Relaxed structures: YZn4Ga

In YZn4Ga, a fraction x of the Ga atoms was replaced by In. Every composition used one cell of 12 atoms with 2 of these sites, and the atoms and the lattice relaxed.

YZn4Ga (Cmmm), relaxed in r2SCAN (VASP):
{"group": "Cmmm", "cell": {"a": 5.235, "b": 9.309, "c": 4.144}, "sites": [["Ga", "2c", 0, 0.5, 0.5], ["Y", "2a", 0, 0, 0], ["Zn", "4f", 0.25, 0.25, 0.5], ["Zn", "4i", 0, 0.325, 0]]}

Y2Zn8InGa (Immm), relaxed in PBEsol (VASP):
{"group": "Immm", "cell": {"a": 5.125, "b": 8.384, "c": 9.636}, "sites": [["Ga", "2b", 0, 0.5, 0.5], ["In", "2c", 0, 0, 0.5], ["Y", "4g", 0, 0.242, 0], ["Zn", "8l", 0, 0.2502, 0.3141], ["Zn", "8m", 0.2481, 0, 0.24]]}

YZn4In (Cmmm), relaxed in r2SCAN (VASP):
{"group": "Cmmm", "cell": {"a": 5.18, "b": 9.978, "c": 4.24}, "sites": [["In", "2c", 0, 0.5, 0.5], ["Y", "2a", 0, 0, 0], ["Zn", "4f", 0.25, 0.25, 0.5], ["Zn", "4i", 0, 0.3077, 0]]}

YZn4In (Cmmm), relaxed in PBEsol (VASP):
{"group": "Cmmm", "cell": {"a": 5.14, "b": 9.89, "c": 4.219}, "sites": [["In", "2c", 0, 0.5, 0.5], ["Y", "2a", 0, 0, 0], ["Zn", "4f", 0.25, 0.25, 0.5], ["Zn", "4i", 0, 0.3083, 0]]}
